Relaxed point defects in Sc5As4Te (Immm)

Each is one defect in a periodic cell, named by the atoms that it adds and removes. Nearby atoms may have rearranged, and its site needn't be the most stable one. Unless it was free, the lattice is the bulk crystal's, which may come from another functional.

One interstitial Ne atom (As32NeSc40Te8), relaxed in r2SCAN with the lattice free:
81
Lattice="-7.873 0 19.7592 0 5.583 19.7592 0 0 -39.5185" pbc="T T T"
Sc -0.006 0.009 -35.576
As -1.968 0.007 -33.646
Sc -0.005 0.006 -31.856
Te -1.968 0.008 -29.642
As -0.001 2.799 -27.683
Sc -3.94 0.007 -27.431
As -1.968 0.008 -25.656
Sc -3.943 0.005 -23.726
Sc -1.968 2.826 -22.058
As -5.92 0.031 -21.766
Sc -4.086 0.027 -19.764
Ne -1.968 1.434 -19.764
As -5.92 0.031 -17.761
Sc -1.968 2.826 -17.469
Sc -3.943 0.005 -15.801
As -3.939 2.804 -15.717
As -5.909 0.007 -13.884
As -1.968 0.008 -13.871
Sc -5.902 2.799 -13.771
Sc -1.968 2.8 -13.776
Sc -3.94 0.007 -12.096
As -3.934 2.799 -11.844
As -0.001 2.799 -11.844
Te -5.904 0.007 -9.884
Te -1.968 0.008 -9.885
Sc -5.904 2.799 -9.884
Sc -1.968 2.799 -9.886
As -3.939 2.798 -7.929
Sc -7.868 0.007 -7.672
Sc -3.93 0.006 -7.671
Sc -0.005 0.006 -7.671
Sc -5.906 2.799 -5.996
Sc -1.968 2.796 -6.009
As -5.899 0.007 -5.884
As -1.968 0.007 -5.881
As -7.869 2.804 -4.051
As -3.927 2.793 -4.077
As -0.008 2.793 -4.077
Sc -7.865 0.005 -3.967
Sc -3.929 0.009 -3.951
Sc -0.006 0.009 -3.951
Sc -5.865 2.812 -2.287
Sc -1.968 2.792 -2.282
As -1.968 5.506 -2.127
As -5.888 0.031 -2.007
As -1.968 0 -1.988
Sc -7.722 0.027 -0.004
Sc -3.908 0.059 -0.004
Sc -0.027 0.059 -0.004
Te -3.894 2.841 -0.004
Te -0.041 2.841 -0.004
Te -7.631 2.901 -0.004
As -5.888 0.031 1.998
As -1.968 0 1.98
As -1.968 5.506 2.118
Sc -5.865 2.812 2.279
Sc -1.968 2.792 2.273
Sc -3.929 0.009 3.942
Sc -7.865 0.005 3.959
As -7.869 2.804 4.043
As -3.927 2.793 4.069
As -0.008 2.793 4.069
As -5.899 0.007 5.876
Sc -5.906 2.799 5.988
Sc -1.968 2.796 6
Sc -7.868 0.007 7.663
Sc -3.93 0.006 7.662
As -3.939 2.798 7.92
Te -5.904 0.007 9.875
Sc -5.904 2.799 9.875
Sc -1.968 2.799 9.877
As -7.87 2.798 11.83
As -3.934 2.799 11.836
Sc -5.902 2.799 13.763
Sc -1.968 2.8 13.767
As -5.909 0.007 13.875
As -3.939 2.804 15.708
Sc -5.943 2.812 17.472
Te -4.177 2.901 19.755
Sc -5.943 2.812 22.038
As -7.87 2.798 27.679
